Relaxed structures: P63/mmc Mg(0001) on Pm-3m NiAl(110)

14 cells of Mg(0001) on 10 of NiAl(110), with [5-4-10] along [1-10]; the film is strained by −0.8% and −2.8% in the plane and +0.9% along its normal. The learned potential PET-MAD placed the film on the substrate, for up to three pairs of terminations. DFT then relaxed up to 6 Å on each side of the interface, with the rest of the substrate held and the rest of the film rigid, and the same atoms of each slab alone.

The interface (Al60Mg70Ni60), relaxed in r2SCAN+rVV10:
190
Lattice="0 8.0815 0 -14.2862 0 0 0 0 36" pbc="T T F"
Al -12.858 0.004 6.546
Al -10.001 0.004 6.546
Al -7.144 0.004 6.546
Al -4.286 0.004 6.546
Al -1.429 0.004 6.546
Al -12.858 4.044 6.546
Al -10.001 4.044 6.546
Al -7.144 4.044 6.546
Al -4.286 4.044 6.546
Al -1.429 4.044 6.546
Ni -11.429 2.023 6.684
Ni -8.572 2.023 6.684
Ni -5.715 2.023 6.684
Ni -2.857 2.023 6.684
Ni 0 2.023 6.684
Ni -11.429 6.063 6.684
Ni -8.572 6.063 6.684
Ni -5.715 6.063 6.684
Ni -2.857 6.063 6.684
Ni 0 6.063 6.684
Al -12.858 2.02 8.606
Al -10.001 2.02 8.606
Al -7.144 2.02 8.606
Al -4.287 2.02 8.606
Al -1.429 2.02 8.606
Al -12.858 6.061 8.606
Al -10.001 6.061 8.606
Al -7.144 6.061 8.606
Al -4.287 6.061 8.606
Al -1.429 6.061 8.606
Ni -11.43 0 8.661
Ni -8.573 0 8.661
Ni -5.715 0 8.661
Ni -2.858 0 8.661
Ni -0.001 0 8.661
Ni -11.43 4.04 8.661
Ni -8.573 4.04 8.661
Ni -5.715 4.04 8.661
Ni -2.858 4.04 8.661
Ni -0.001 4.04 8.661
Al -12.858 0 10.638
Al -10.001 0 10.638
Al -7.144 0 10.638
Al -4.286 0 10.638
Al -1.429 0 10.638
Ni -11.429 2.02 10.629
Ni -8.572 2.02 10.629
Ni -5.714 2.02 10.629
Ni -2.857 2.02 10.629
Ni 0 2.02 10.629
Al -12.858 4.041 10.638
Al -10.001 4.041 10.638
Al -7.144 4.041 10.638
Al -4.286 4.041 10.638
Al -1.429 4.041 10.638
Ni -11.429 6.061 10.629
Ni -8.572 6.061 10.629
Ni -5.714 6.061 10.629
Ni -2.857 6.061 10.629
Ni 0 6.061 10.629
Ni -11.464 0.004 12.619
Ni -8.567 -0.001 12.601
Al -10.007 2.029 12.626
Al -7.122 2.026 12.628
Al -12.881 6.056 12.649
Al -10.024 6.052 12.617
Al -7.133 6.052 12.622
Ni -5.678 8.075 12.632
Ni -0.022 0.004 12.684
Al -12.879 2.023 12.658
Al -4.269 2.019 12.659
Al -1.432 2.018 12.68
Ni -11.452 4.028 12.682
Ni -8.574 4.039 12.679
Ni -5.696 4.047 12.672
Ni -2.847 4.04 12.672
Ni -0.013 4.032 12.676
Al -4.264 6.056 12.654
Al -1.428 6.059 12.672
Ni -2.843 8.079 12.697
Al -10.02 0.011 14.557
Ni -11.421 2.033 14.636
Ni -8.552 2.018 14.596
Ni -5.714 6.041 14.627
Ni -11.451 6.069 14.626
Ni -8.599 6.064 14.567
Al -7.111 8.072 14.575
Al -12.869 0.013 14.684
Ni -14.284 2.028 14.719
Ni -5.702 2.007 14.658
Ni -2.866 2.007 14.716
Al -7.157 4.024 14.688
Al -4.309 4.016 14.716
Al -1.43 4.031 14.736
Al -12.844 4.055 14.732
Al -10.004 4.051 14.698
Ni -2.856 6.042 14.704
Ni -0.001 6.062 14.693
Al -4.271 8.061 14.712
Al -1.425 8.078 14.765
Ni -8.57 8.08 16.422
Al -7.246 6.061 16.531
Ni -11.339 0.086 16.581
Al -7.148 1.946 16.627
Al -9.909 2.024 16.59
Al -4.378 5.991 16.643
Al -10.013 6.143 16.569
Ni -5.78 7.978 16.639
Al -4.328 1.963 16.707
Al -1.423 2.03 16.714
Al -12.75 2.069 16.668
Ni -2.944 4.012 16.742
Al -1.439 6.027 16.688
Al -12.834 6.113 16.669
Ni -14.196 0.075 16.8
Ni -14.23 4.031 16.777
Ni -5.872 4.027 16.799
Ni -11.321 4.077 16.846
Ni -8.601 4.062 16.777
Ni -2.884 8.011 16.831
Mg -8.779 0.096 18.905
Mg -4.54 3.696 19.014
Mg -1.55 4.146 18.985
Mg -12.85 4.597 19.036
Mg -11.886 7.606 19.003
Mg -5.667 0.758 19.06
Mg -13.977 1.812 19.145
Mg -10.884 2.402 19.138
Mg -7.653 3.124 19.086
Mg -9.775 5.156 19.085
Mg -6.51 5.916 19.12
Mg -0.546 7.081 19.119
Mg -2.677 1.311 19.151
Mg -3.47 6.568 19.158
Mg -10.428 0.635 21.618
Mg -7.385 1.235 21.602
Mg -3.268 4.729 21.649
Mg -0.229 5.29 21.638
Mg -11.464 5.846 21.614
Mg -8.379 6.426 21.58
Mg -13.48 0.1 21.681
Mg -4.324 1.855 21.656
Mg -1.26 2.429 21.675
Mg -12.486 2.97 21.68
Mg -9.412 3.532 21.68
Mg -6.328 4.137 21.671
Mg -5.295 7.051 21.664
Mg -2.239 7.639 21.707
Mg -8.742 0.114 24.229
Mg -5.681 0.691 24.229
Mg -2.62 1.268 24.229
Mg -13.845 1.846 24.229
Mg -10.783 2.423 24.229
Mg -7.722 3 24.229
Mg -4.661 3.578 24.229
Mg -1.599 4.155 24.229
Mg -12.824 4.732 24.229
Mg -9.763 5.309 24.229
Mg -6.702 5.886 24.229
Mg -3.64 6.464 24.229
Mg -0.579 7.041 24.229
Mg -11.804 7.618 24.229
Mg -13.49 0.087 26.845
Mg -10.428 0.664 26.845
Mg -7.367 1.242 26.845
Mg -4.306 1.819 26.845
Mg -1.244 2.396 26.845
Mg -12.469 2.973 26.845
Mg -9.408 3.551 26.845
Mg -6.347 4.128 26.845
Mg -3.285 4.705 26.845
Mg -0.224 5.282 26.845
Mg -11.449 5.86 26.845
Mg -8.387 6.437 26.845
Mg -5.326 7.014 26.845
Mg -2.265 7.591 26.845
Mg -8.743 0.114 29.483
Mg -5.682 0.692 29.483
Mg -2.62 1.269 29.483
Mg -13.845 1.846 29.483
Mg -10.784 2.423 29.483
Mg -7.723 3.001 29.483
Mg -4.661 3.578 29.483
Mg -1.6 4.155 29.483
Mg -12.825 4.732 29.483
Mg -9.763 5.31 29.483
Mg -6.702 5.887 29.483
Mg -3.641 6.464 29.483
Mg -0.579 7.041 29.483
Mg -11.804 7.619 29.483

The strained slab of P63/mmc Mg(0001) alone (Mg70), relaxed in r2SCAN+rVV10:
70
Lattice="0 8.0815 0 -14.2862 0 0 0 0 24" pbc="T T F"
Mg -8.739 0.12 6.712
Mg -5.678 0.698 6.711
Mg -2.616 1.275 6.712
Mg -13.841 1.852 6.711
Mg -10.78 2.429 6.714
Mg -7.718 3.006 6.711
Mg -4.657 3.584 6.711
Mg -1.596 4.161 6.711
Mg -12.821 4.738 6.711
Mg -9.759 5.315 6.711
Mg -6.698 5.893 6.711
Mg -3.637 6.47 6.711
Mg -0.575 7.047 6.712
Mg -11.8 7.624 6.71
Mg -13.499 0.091 9.389
Mg -10.438 0.669 9.39
Mg -7.376 1.246 9.39
Mg -4.315 1.823 9.39
Mg -1.253 2.4 9.39
Mg -12.479 2.978 9.39
Mg -9.417 3.555 9.39
Mg -6.356 4.132 9.39
Mg -3.294 4.71 9.389
Mg -0.233 5.287 9.39
Mg -11.458 5.864 9.389
Mg -8.396 6.441 9.39
Mg -5.335 7.019 9.389
Mg -2.274 7.596 9.39
Mg -8.746 0.118 11.999
Mg -5.684 0.696 11.999
Mg -2.623 1.273 11.999
Mg -13.848 1.85 11.999
Mg -10.787 2.427 11.999
Mg -7.725 3.005 11.999
Mg -4.664 3.582 11.999
Mg -1.603 4.159 11.999
Mg -12.828 4.736 11.999
Mg -9.766 5.314 11.999
Mg -6.705 5.891 11.999
Mg -3.643 6.468 11.999
Mg -0.582 7.045 11.999
Mg -11.807 7.623 11.999
Mg -13.493 0.091 14.615
Mg -10.432 0.669 14.615
Mg -7.37 1.246 14.615
Mg -4.309 1.823 14.615
Mg -1.248 2.401 14.615
Mg -12.473 2.978 14.615
Mg -9.411 3.555 14.615
Mg -6.35 4.132 14.615
Mg -3.289 4.71 14.615
Mg -0.227 5.287 14.615
Mg -11.452 5.864 14.615
Mg -8.391 6.441 14.615
Mg -5.329 7.019 14.615
Mg -2.268 7.596 14.615
Mg -8.746 0.119 17.253
Mg -5.685 0.696 17.253
Mg -2.624 1.273 17.253
Mg -13.848 1.85 17.253
Mg -10.787 2.428 17.253
Mg -7.726 3.005 17.253
Mg -4.665 3.582 17.253
Mg -1.603 4.159 17.253
Mg -12.828 4.737 17.253
Mg -9.767 5.314 17.253
Mg -6.705 5.891 17.253
Mg -3.644 6.468 17.253
Mg -0.583 7.046 17.253
Mg -11.808 7.623 17.253
